Relaxed structures from a DFT study of an N vacancy near the interface of Si3N4 on Si(001)

They can include metastable forms and reference structures, such as a clean host or a free molecule. Learned potentials proposed many of the starting structures, and made any amorphous part.

A periodic cell (H36N143Si326, charge -1), relaxed in HSE06:
505
Lattice="11.5491 11.5491 0 -11.5491 11.5491 0 0.5542 0.4135 28.1478" pbc="T T T"
Si -4.988 8.942 0.032
Si 6.556 8.938 0.032
H -4.284 14.115 0.044
N -5.001 10.629 0.119
N 6.53 10.624 0.111
N -4.627 15.081 0.086
N -0.127 16.569 0.109
N -0.139 4.594 0.198
H 0.118 17.537 0.271
N -7.398 11.782 0.549
N 4.038 15.508 0.47
N -7.41 15.576 0.52
N 4.153 11.774 0.575
H 0.385 5.275 0.738
Si -1.844 11.998 0.805
Si 9.701 11.986 0.797
Si -1.673 4.419 0.995
Si -1.824 8.45 0.966
Si -1.615 16.114 0.98
Si -1.827 20.026 0.951
Si 2.483 15.045 1.149
Si 2.505 3.874 1.22
Si -9.036 11.641 1.174
Si 2.545 11.557 1.248
Si 5.644 15.357 1.203
Si -5.85 15.375 1.262
Si 2.856 7.805 1.399
Si -5.922 11.419 1.395
Si 5.642 11.413 1.408
Si 2.82 19.334 1.356
Si -6.333 7.844 1.561
Si 5.24 7.848 1.584
Si -1.595 13.92 2.219
Si -1.663 2.319 2.271
Si -1.743 6.338 2.326
Si 2.139 17.253 2.351
Si -1.761 17.951 2.374
Si -5.645 5.815 2.505
Si 2.235 5.847 2.546
Si -1.914 10.194 2.484
Si 9.641 10.2 2.482
Si -9.384 9.742 2.554
Si 2.182 9.701 2.616
Si -9.31 13.544 2.574
Si -5.566 13.465 2.589
Si 5.978 13.471 2.575
Si -5.625 17.384 2.563
Si 2.261 13.392 2.71
Si -5.83 9.696 2.929
Si 5.737 9.698 2.947
Si 0.187 6.094 3.738
Si -3.521 13.713 3.734
Si 0.197 17.626 3.705
Si 0.2 2.177 3.76
Si -3.641 6.052 3.754
Si 0.1 9.905 3.782
Si 0.192 13.716 3.791
Si 7.996 13.688 3.766
Si -3.64 17.626 3.8
Si 0.11 21.457 3.764
Si 3.983 17.343 3.885
Si 4.057 5.866 4.011
Si -3.723 9.862 3.956
Si 7.841 9.864 3.967
Si -7.462 13.515 4.005
Si 4.14 13.504 4.06
Si -7.714 9.774 4.209
Si 3.867 9.775 4.247
Si -3.622 4.088 5.119
Si 0.181 4.123 5.108
Si -3.616 15.637 5.125
Si 0.182 15.677 5.113
Si 0.178 19.501 5.141
Si 0.173 0.258 5.18
Si -3.688 7.891 5.231
Si 0.159 7.958 5.168
Si -3.651 11.829 5.235
Si 0.162 11.795 5.203
Si 7.873 7.911 5.266
Si 7.885 11.817 5.261
Si -7.497 15.488 5.309
Si 4.049 15.501 5.304
Si 3.951 19.281 5.303
Si 3.995 7.773 5.401
Si -7.555 11.717 5.47
Si 4.012 11.706 5.513
Si -1.721 4.074 6.517
Si -1.718 15.622 6.524
Si 2.063 4.048 6.563
Si -5.617 7.856 6.586
Si -1.747 7.883 6.568
Si 2.024 7.873 6.633
Si -1.74 11.744 6.612
Si 9.822 11.751 6.603
Si -5.527 15.588 6.568
Si 2.064 15.597 6.564
Si 6.021 15.6 6.564
Si -1.72 19.433 6.566
Si 2.03 19.414 6.611
Si 5.969 7.882 6.653
Si 6.011 11.749 6.714
Si -9.536 11.77 6.683
Si -5.548 11.76 6.672
Si 2.013 11.77 6.696
Si -1.735 2.169 7.922
Si -1.739 5.964 7.938
Si -1.736 13.715 7.925
Si -1.733 17.514 7.941
Si 2.04 2.169 7.985
Si 2.055 5.947 7.963
Si 5.972 5.943 7.968
Si -5.584 5.953 7.956
Si -9.478 9.786 7.972
Si -5.58 9.776 7.961
Si -1.747 9.787 7.966
Si 2.065 9.789 7.991
Si 5.986 9.786 8.02
Si 9.818 9.793 7.96
Si -5.568 13.708 7.987
Si 2.039 13.721 7.991
Si 5.98 13.719 7.99
Si 2.056 17.499 7.959
Si 0.161 5.945 9.338
Si -3.665 5.964 9.311
Si 4.01 5.968 9.289
Si -7.528 9.787 9.301
Si -3.674 9.758 9.34
Si 4.017 9.786 9.322
Si -7.541 13.716 9.295
Si -3.639 13.712 9.323
Si 4.009 13.718 9.3
Si 7.913 13.718 9.323
Si -3.658 17.508 9.318
Si 0.165 17.494 9.339
Si 4.009 17.52 9.286
Si 0.14 2.164 9.351
Si 0.164 9.761 9.364
Si 7.903 9.765 9.362
Si 0.138 13.713 9.355
Si 0.176 21.31 9.357
Si -7.531 11.745 10.593
Si -3.66 11.746 10.608
Si 0.166 11.739 10.635
Si 4.016 11.749 10.602
Si 11.719 11.739 10.63
Si 7.898 11.755 10.617
Si -3.67 4.083 10.718
Si 0.166 4.074 10.743
Si 3.998 4.081 10.683
Si -3.682 7.834 10.738
Si 7.874 7.831 10.745
Si 4.013 7.854 10.707
Si -3.668 15.627 10.721
Si 0.167 15.623 10.745
Si 3.998 15.634 10.683
Si 0.179 19.379 10.749
Si 4.014 19.408 10.697
Si 0.176 7.827 10.751
Si -5.602 11.782 11.924
Si 5.95 11.782 11.927
Si -1.753 11.681 11.97
Si 9.804 11.685 11.974
Si -9.443 11.763 11.957
Si 2.103 11.763 11.962
Si -5.636 15.643 12.045
Si 5.914 15.643 12.045
Si -1.753 4.083 12.091
Si 2.11 4.088 12.097
Si -5.633 7.837 12.1
Si -1.757 7.794 12.107
Si 2.117 7.836 12.126
Si 5.918 7.837 12.103
Si -1.752 15.629 12.094
Si 2.111 15.637 12.097
Si -1.751 19.341 12.111
Si 2.12 19.387 12.121
Si -5.572 9.877 13.276
Si 2.074 9.862 13.332
Si 5.977 9.877 13.279
Si -1.743 13.616 13.269
Si 9.808 13.621 13.269
Si -5.668 13.683 13.315
Si 5.882 13.684 13.315
Si 2.074 21.413 13.328
Si 2.146 2.111 13.352
Si -1.754 9.766 13.355
Si 9.794 9.766 13.356
Si 2.145 13.66 13.355
Si -1.75 5.927 13.593
Si 2.138 5.936 13.604
Si 5.881 5.919 13.563
Si -1.748 17.473 13.595
Si 2.139 17.486 13.601
Si 5.881 17.469 13.561
Si -3.696 13.576 14.528
Si 7.854 13.575 14.527
Si 0.179 2.03 14.592
Si -7.503 10.024 14.567
Si 4.046 10.021 14.572
Si 0.178 13.574 14.593
Si -3.686 9.743 14.677
Si 7.861 9.743 14.68
Si 0.158 9.78 14.713
Si 0.158 21.331 14.71
Si -7.525 13.747 14.79
Si 4.025 13.744 14.791
Si -3.738 5.849 14.921
Si -3.738 17.397 14.922
Si 0.209 5.927 14.986
Si 0.211 17.474 14.985
Si 4.023 5.925 15.115
Si 4.024 17.473 15.112
Si -3.699 11.725 15.919
Si 7.848 11.727 15.921
Si -7.434 8.22 15.965
Si 4.114 8.219 15.974
Si 0.095 11.726 16.018
Si 11.641 11.729 16.013
Si 0.168 3.793 16.097
Si -3.776 7.872 16.146
Si 7.769 7.87 16.148
Si -7.537 11.83 16.121
Si 4.013 11.829 16.125
Si -3.686 15.291 16.08
Si 0.17 15.338 16.096
Si 7.863 15.29 16.078
Si 0.287 7.981 16.245
Si 0.285 19.529 16.238
Si -7.555 15.355 16.574
Si 3.996 15.355 16.572
H -1.932 9.809 17.123
H 9.617 9.808 17.118
Si -1.755 3.151 17.279
Si -1.806 8.319 17.306
Si -1.863 12.228 17.278
Si 9.685 12.229 17.278
Si -1.752 14.698 17.28
Si -1.808 19.867 17.3
Si 2.353 8.677 17.398
Si -5.521 11.703 17.38
Si 6.028 11.703 17.385
Si -9.56 11.785 17.39
Si 1.992 11.783 17.398
Si 2.351 20.224 17.384
Si -5.648 8.529 17.456
Si 5.9 8.528 17.465
Si -5.382 14.764 17.647
Si 6.17 14.762 17.646
Si 1.809 3.307 17.729
Si 1.812 14.852 17.728
N -5.467 10.132 18.163
N 6.083 10.132 18.166
N -9.443 10.24 18.239
N 2.115 10.243 18.256
N -5.267 13.099 18.446
N 1.624 1.638 18.465
N 2.769 7.433 18.549
N 6.28 13.099 18.454
N 1.633 13.186 18.472
N 2.769 18.975 18.531
N -5.905 7.373 18.726
N 5.643 7.379 18.743
H -5.171 6.678 18.808
H 6.374 6.679 18.817
N -1.746 3.99 18.865
N 1.337 4.519 18.934
H 0.04 7.201 18.885
H -4.732 10.094 18.877
H 6.818 10.095 18.88
N -1.74 15.535 18.868
N -4.899 15.877 18.944
N 6.652 15.878 18.941
N 1.338 16.063 18.934
H 0.038 18.735 18.869
N 4.019 5.092 19.425
Si 4.172 6.826 19.418
N -0.401 9.881 19.426
Si -1.604 11.145 19.392
Si 9.937 11.141 19.391
N 4.018 16.638 19.424
Si 4.173 18.373 19.398
N -0.412 21.424 19.422
Si 1.357 7.335 19.542
Si 1.356 18.875 19.522
Si -1.709 8.709 19.616
Si -1.722 20.253 19.61
Si -3.321 4.062 19.672
Si -3.321 15.606 19.667
Si -0.219 4.237 19.75
Si 1.257 10.143 19.791
Si -0.214 15.784 19.754
Si 1.249 21.689 19.774
Si 0.788 1.359 20.035
Si 0.796 12.91 20.041
N -2.774 10.07 20.123
N 8.762 10.063 20.115
N -0.861 12.411 20.208
N 10.68 12.402 20.215
Si -5.127 13.235 20.208
Si 6.417 13.241 20.217
Si -6.181 15.843 20.191
Si 5.371 15.844 20.184
Si 2.472 4.89 20.257
Si 2.473 16.436 20.256
H -1.481 13.185 20.417
H 10.065 13.177 20.432
N 1.638 20.271 20.533
N 0.5 2.915 20.642
N 1.641 8.728 20.557
N -3.717 14.163 20.606
N 7.823 14.173 20.615
N -6.437 14.244 20.695
N 5.104 14.25 20.698
N 0.516 14.466 20.653
N 1.738 6.324 20.813
N -9.945 11.525 20.778
N 1.606 11.531 20.8
N 1.741 17.873 20.799
H -7.518 10.245 20.85
H 4.004 10.241 20.881
N -2.229 7.758 20.986
H -5.383 8.661 21.026
H 6.122 8.672 21.028
N -2.251 19.298 20.974
N -3.151 5.048 21.082
N -3.151 16.587 21.079
N 4.148 7.152 21.191
N 4.152 18.708 21.168
N -0.598 5.059 21.254
N -0.596 16.601 21.262
Si 2.572 7.705 21.542
N -5.547 12.099 21.483
N 5.994 12.114 21.503
Si 2.576 19.258 21.516
H -5.016 5.772 21.6
Si -3.17 9.211 21.603
Si 8.35 9.202 21.589
H -5.038 17.333 21.608
Si -1.943 6.146 21.684
N -4.897 9.217 21.725
N 6.625 9.229 21.714
N -5.774 16.643 21.665
N 5.782 16.648 21.654
Si -1.949 17.688 21.678
N 3.09 4.36 21.794
N 3.094 15.921 21.804
N -7.539 10.381 21.86
N 3.997 10.397 21.888
Si -0.294 3.487 22.036
Si -0.294 15.025 22.039
Si -3.237 15.127 21.987
Si 8.312 15.138 21.994
Si -6.656 13.322 22.145
Si 4.273 5.678 22.225
Si -8.884 11.451 22.201
Si 2.66 11.47 22.23
Si 4.888 13.34 22.156
Si 4.288 17.246 22.202
Si -5.83 10.563 22.277
Si 5.708 10.574 22.29
N -8.37 13.1 22.337
N -1.758 2.767 22.367
N 3.174 13.122 22.358
N -1.756 14.304 22.366
H 0.088 8.714 22.523
H 0.049 20.297 22.496
H 10.962 11.543 22.747
Si 2.513 3.086 22.82
H -0.513 11.559 22.813
Si 2.508 14.654 22.83
N -0.245 19.495 23.038
N -0.217 7.922 23.074
N 2.409 8.042 23.132
N 2.415 19.582 23.107
N 0.833 3.073 23.199
N -2.552 9.529 23.229
N 8.95 9.514 23.22
N 0.827 14.589 23.214
N -2.263 6.415 23.413
N -2.26 17.953 23.407
N -9.475 10.779 23.736
N -3.535 15.344 23.695
N 8.01 15.353 23.703
Si -1.711 8.069 23.836
N 2.099 10.832 23.797
N -0.646 11.522 23.82
N 10.856 11.482 23.757
N -6.082 13.552 23.79
N 5.44 13.573 23.814
Si -1.737 19.619 23.818
N 4.206 5.907 23.929
N -3.309 12.475 23.857
N 8.222 12.491 23.857
Si -2.431 13.948 23.894
Si 9.12 13.958 23.9
N 4.233 17.482 23.908
Si 1.1 18.954 23.928
Si 1.122 7.387 23.985
N -5.479 10.798 23.989
N 6.06 10.814 23.999
N 1.363 17.317 24.1
N 1.357 5.759 24.234
Si -2.304 11.066 24.187
Si 9.207 11.061 24.164
H 4.434 19.459 24.246
N 3.126 3.483 24.338
H 4.423 7.9 24.277
Si 2.665 9.239 24.311
Si 2.664 20.772 24.29
Si -4.946 12.405 24.434
Si 6.589 12.424 24.442
N 3.085 15.067 24.37
Si -3.128 5.313 24.488
Si -3.157 16.864 24.471
H 0.616 16.803 24.558
N -7.25 8.818 24.678
N 4.3 8.821 24.686
Si 2.84 16.742 24.742
Si 0.774 23.04 24.689
Si 0.451 2.731 24.821
Si 2.833 5.12 24.809
H 0.655 5.286 24.815
Si 0.811 11.539 24.777
Si 0.447 14.292 24.84
N -4.489 6.269 24.902
N -4.504 17.839 24.87
Si 5.499 5.609 25.006
Si -7.041 14.321 25.049
Si 5.505 17.176 25.017
N -1.257 2.531 25.057
N -1.26 14.065 25.061
Si 4.466 14.332 25.069
N 1.415 8.446 25.336
Si -5.987 9.757 25.28
Si 5.558 9.763 25.286
N 1.396 19.975 25.306
N 1.318 1.41 25.355
N 1.305 13.035 25.534
N -1.462 19.937 25.54
N -1.439 8.398 25.557
N 8.79 10.82 25.841
N -6.229 15.643 25.772
N 5.229 15.68 25.788
N -2.735 10.824 25.858
N 0.4 15.626 25.912
N 0.489 3.977 25.991
N -2.379 4.893 26.011
N -2.431 16.432 26.005
N 0.32 22.259 26.1
N 0.353 10.721 26.152
N -4.967 12.533 26.174
N 6.572 12.547 26.184
Si -1.244 15.267 26.248
Si 0.104 20.587 26.239
Si -1.17 3.727 26.265
N -4.558 8.824 26.284
N 6.973 8.825 26.284
Si 0.124 9.043 26.27
Si 8.811 9.211 26.345
N -7.613 13.26 26.274
N 3.928 13.271 26.317
Si -4.768 7.057 26.448
Si 6.757 7.055 26.428
Si -2.721 9.214 26.359
N 2.881 5.092 26.541
N 5.188 6.484 26.539
N -6.789 10.56 26.518
N 4.747 10.571 26.519
N 2.818 16.883 26.482
N 5.199 18.059 26.558
Si -9.294 13.304 26.788
Si 2.313 13.267 26.947
H -7.522 10.032 26.967
H 4.024 10.033 26.974
Si -3.55 11.926 27.032
Si 7.991 11.919 27.026
Si -6.518 12.173 26.981
Si 5.038 12.17 27.002
Si 4.509 4.991 27.076
Si 4.443 16.608 27.066
Si 1.425 16.12 27.162
Si 1.647 4.115 27.383
H -1.363 3.2 27.621
H -1.309 14.793 27.631
Si -2.961 5.055 27.667
N -3.753 6.562 27.697
Si -2.948 16.641 27.677
N -3.769 18.126 27.681
Si 0.445 11.082 27.83
Si 0.446 22.645 27.777
N -9.539 11.931 27.932
N 9.015 12.843 27.913
N -2.519 12.861 27.907
N 2.075 14.736 27.944
N 0.05 9.269 28.03
N 2.031 11.897 28.012
N 0.047 20.812 28.001
H -3.155 7.29 28.071
H 2.999 8.313 28.119
N -2.706 8.988 28.066
N 8.839 8.994 28.055
H 7.719 14.516 28.096
N 7.387 15.484 28.142
H -3.182 18.864 28.057
H 3.006 19.891 28.066
